Relaxed surfaces of AgAc2LiO4 (P4/mmm)

Miller indices refer to the conventional cell with roughly a = 3.8 Å, c = 9.0 Å. A slab's termination, or an adsorbate's site, needn't be the most stable one. Unless it was free, the lattice is the bulk crystal's, which may come from another functional.

A (110) slab (8 Ac, 4 Ag, 4 Li and 16 O atoms), relaxed in r2SCAN:
32
Lattice="5.37 0 0 0 8.9464 0 0 0 26.5401" pbc="T T F"
O 4.557 4.473 8.062
Li 2.819 4.473 9.172
Ac 5.265 2.687 9.289
Ac 5.265 6.259 9.289
Ag 2.668 0 9.526
O 2.676 2.02 9.526
O 2.676 6.926 9.526
O 1.187 4.473 10.205
O 3.889 4.473 10.714
Ag 5.336 0 11.896
O 5.332 2.043 11.903
Ac 2.653 2.718 11.947
Li 5.331 4.473 11.918
Ac 2.653 6.229 11.947
O 5.332 6.904 11.903
O 1.428 4.473 13.086
O 4.113 4.473 13.454
Ag 2.651 0 14.644
O 2.647 2.043 14.637
Ac 5.338 2.718 14.593
Li 2.646 4.473 14.622
Ac 5.338 6.229 14.593
O 2.647 6.904 14.637
O 1.204 4.473 15.826
O 3.872 4.473 16.335
Ag 5.353 0 17.014
O 5.361 2.02 17.014
O 5.361 6.926 17.014
Ac 2.58 2.687 17.251
Ac 2.58 6.259 17.251
Li 0.134 4.473 17.368
O 1.872 4.473 18.478

A (110) slab (8 Ac, 4 Ag, 4 Li and 16 O atoms), relaxed in r2SCAN with the first 16 atoms held:
32
Lattice="5.37 0 0 0 8.9464 0 0 0 25.1976" pbc="T T F"
Ag 2.685 0 10.585
O 2.685 2.032 10.585
Ac 0 2.762 10.585
Li 2.685 4.473 10.585
Ac 0 6.184 10.585
O 2.685 6.914 10.585
O 1.343 4.473 11.928
O 4.028 4.473 11.928
Ag 0 0 13.27
O 0 2.032 13.27
Ac 2.685 2.762 13.27
Li 0 4.473 13.27
Ac 2.685 6.184 13.27
O 0 6.914 13.27
O 1.343 4.473 14.613
O 4.028 4.473 14.613
Li 0 4.473 7.902
Ac 2.685 2.522 8.115
Ac 2.685 6.425 8.115
Ag 0 0 8.198
O 0 2.087 8.175
O 0 6.859 8.175
O 1.395 4.473 9.062
O 3.975 4.473 9.062
Ag 2.685 0 15.656
O 2.685 2.038 15.667
O 2.685 6.909 15.667
Ac 0 2.68 15.846
Ac 0 6.267 15.846
Li 2.685 4.473 16.005
O 0.749 4.473 17.373
O 4.621 4.473 17.373

A (211) slab (14 Ac, 7 Ag, 7 Li and 28 O atoms), relaxed in r2SCAN with the first 22 atoms held:
56
Lattice="8.4908 0 0 -3.3963 9.1062 0 0 0 28.3128" pbc="T T F"
Ag 3.396 1.267 12.071
O 1.698 5.82 12.071
Ac 5.944 4.139 12.39
O 0 8.376 12.45
Li 0 5.978 12.905
O 4.245 5.978 12.905
O 0 3.58 13.36
Ac 2.547 7.817 13.42
Ag 0 1.583 13.739
O -1.698 6.136 13.739
Ac 2.547 4.456 14.058
O 5.094 8.693 14.118
O 0.849 6.295 14.573
Li 5.094 6.295 14.573
O 5.094 3.897 15.029
Ac -0.849 8.134 15.089
Ag 5.094 1.9 15.408
O 3.396 6.453 15.408
Ac -0.849 4.772 15.727
O 1.698 9.009 15.787
Li 1.698 6.612 16.242
O 5.944 6.612 16.242
O 5.117 5.057 7.705
Ac 4.253 6.927 8.527
O 2.089 2.485 9.024
Ag 1.753 0.529 9.147
Ac 4.322 3.421 9.14
O 2.277 5.573 9.309
O -1.925 7.633 9.346
Li -1.873 5.564 9.422
O 6.692 2.94 10.286
Ac 0.805 7.255 10.252
O 4.997 5.503 10.364
Ag 6.742 0.949 10.545
Ac 0.867 3.691 10.736
O 3.351 8.036 10.811
O -0.745 5.602 10.937
Li 3.357 5.652 11.251
O 3.407 3.306 11.707
Ac -2.612 7.546 11.858
O 1.643 4.272 16.638
Ac 4.403 8.645 16.817
Ag 1.728 2.27 16.871
O 1.805 0.27 17.111
O -0.036 6.778 17.098
Ac 4.349 5.251 17.45
O 6.822 4.414 18.081
Li -1.75 7.13 18.226
Ac 0.748 8.789 18.348
Ag 6.647 2.424 18.436
O 2.33 6.73 18.44
O 4.96 7.205 18.605
O 6.452 0.437 18.742
Ac 0.537 5.337 19.022
Li 3.533 7.8 19.48
O -0.286 7.269 19.762

A (101) slab (12 Ac, 6 Ag, 6 Li and 24 O atoms), relaxed in r2SCAN:
48
Lattice="3.7972 0 0 0 19.4378 0 0 0 26.2862" pbc="T T F"
Li 0 4.04 7.775
O 1.899 3.727 7.854
O 0 12.85 8.967
Ac 1.899 1.764 9.136
Ac 1.899 11.348 9.05
O 0 6.255 9.378
O 0 15.995 9.465
O 0 3.167 9.614
Ag 0 8.187 9.839
Ac 1.899 4.99 10.13
Ag 0 17.9 10.062
Ac 1.899 14.763 10.179
O 0 10.166 10.352
O 0 0.395 10.657
O 1.899 12.396 11.113
Li 0 12.253 11.274
Li 0 2.584 11.447
O 1.899 2.592 11.471
O 0 14.587 12.274
O 0 4.82 12.477
Ac 1.899 0.291 12.602
Ac 1.899 9.932 12.564
O 0 11.607 13.002
Ag 0 6.752 13.143
Ag 0 16.471 13.143
O 0 1.896 13.284
Ac 1.899 3.572 13.722
Ac 1.899 13.212 13.684
O 0 8.683 13.809
O 0 18.354 14.012
Li 0 10.92 14.839
O 1.899 10.911 14.815
Li 0 1.25 15.012
O 1.899 1.108 15.173
O 0 13.108 15.63
O 0 3.338 15.934
Ac 1.899 18.179 16.107
Ac 1.899 8.514 16.156
Ag 0 15.041 16.225
Ag 0 5.317 16.447
O 0 10.336 16.673
O 0 16.947 16.821
O 0 7.248 16.908
Ac 1.899 2.156 17.236
Ac 1.899 11.74 17.151
O 0 0.654 17.319
O 1.899 9.776 18.432
Li 0 9.463 18.511

A (210) slab (28 Ac, 14 Ag, 14 Li and 56 O atoms), relaxed in r2SCAN with the first 42 atoms held:
112
Lattice="8.9464 0 0 0 16.9816 0 0 0 27.6871" pbc="T T F"
Ag 0 1.698 12.145
O 2.032 1.698 12.145
Li 4.473 1.698 12.145
O 6.914 1.698 12.145
O 4.473 5.944 12.145
Ag 0 10.189 12.145
O 2.032 10.189 12.145
Li 4.473 10.189 12.145
O 6.914 10.189 12.145
O 4.473 14.434 12.145
O 4.473 3.396 12.994
Ac 2.762 7.642 12.994
Ac 6.184 7.642 12.994
O 4.473 11.887 12.994
Ac 2.762 16.133 12.994
Ac 6.184 16.133 12.994
O 4.473 0.849 13.844
Ag 0 5.094 13.844
O 2.032 5.094 13.844
Li 4.473 5.094 13.844
O 6.914 5.094 13.844
O 4.473 9.34 13.844
Ag 0 13.585 13.844
O 2.032 13.585 13.844
Li 4.473 13.585 13.844
O 6.914 13.585 13.844
Ac 2.762 2.547 14.693
Ac 6.184 2.547 14.693
O 4.473 6.793 14.693
Ac 2.762 11.038 14.693
Ac 6.184 11.038 14.693
O 4.473 15.283 14.693
Ag 0 0 15.542
O 2.032 0 15.542
Li 4.473 0 15.542
O 6.914 0 15.542
O 4.473 4.245 15.542
Ag 0 8.491 15.542
O 2.032 8.491 15.542
Li 4.473 8.491 15.542
O 6.914 8.491 15.542
O 4.473 12.736 15.542
O 1.82 16.507 8.022
O 4.746 1.354 8.149
Ac 2.96 6.056 8.171
Ac 2.222 14.371 8.277
O 4.037 8.305 8.362
Li 5.112 3.328 8.695
Li 4.914 12.181 8.8
O 2.062 3.881 8.929
Ag 0.059 3.59 9.064
O 6.7 11.576 9.107
Ag 8.691 11.766 9.083
O 1.74 11.918 9.138
O 7.06 3.155 9.248
Ac 2.767 1.205 9.328
O 4.613 5.277 9.332
O 4.205 13.78 9.328
Ac 6.059 9.25 9.608
Ac 6.356 0.854 9.659
Ac 2.52 9.529 9.726
O 4.348 11.007 10.212
O 2.019 6.904 10.299
Li 4.659 15.219 10.447
O 4.553 2.776 10.458
Li 4.729 6.754 10.5
Ag 8.922 6.897 10.482
O 6.909 7.034 10.694
O 1.883 14.992 10.704
Ag 8.825 15.14 10.746
O 6.817 15.237 10.748
O 4.435 0.022 11.001
O 4.427 8.501 11.227
Ac 6.297 4.271 11.275
Ac 6.234 12.782 11.312
Ac 2.801 4.205 11.357
Ac 2.722 12.755 11.399
Ac 6.224 5.925 16.289
Ac 6.145 14.475 16.33
Ac 2.712 5.898 16.375
Ac 2.65 14.409 16.412
O 4.519 10.179 16.46
O 4.512 1.676 16.686
O 2.13 3.443 16.939
Ag 0.121 3.54 16.941
O 7.063 3.688 16.983
O 2.037 11.645 16.993
Li 4.287 3.461 17.24
Ag 0.025 11.782 17.205
Li 4.218 11.925 17.188
O 4.393 15.903 17.229
O 6.927 11.776 17.388
O 4.598 7.672 17.475
Ac 2.59 0.844 18.028
Ac 6.426 9.151 17.961
Ac 2.887 9.43 18.079
Ac 6.179 0.493 18.359
O 4.742 4.9 18.359
O 4.334 13.403 18.355
O 1.887 15.524 18.439
O 7.206 6.762 18.549
Ag 0.255 6.914 18.604
O 2.246 7.104 18.58
Ag 8.888 15.09 18.623
O 6.884 14.798 18.758
Li 4.032 6.499 18.887
Li 3.834 15.352 18.992
O 4.909 10.375 19.325
Ac 6.725 4.308 19.411
O 4.201 0.344 19.538
Ac 5.987 12.623 19.516
O 7.126 2.173 19.666
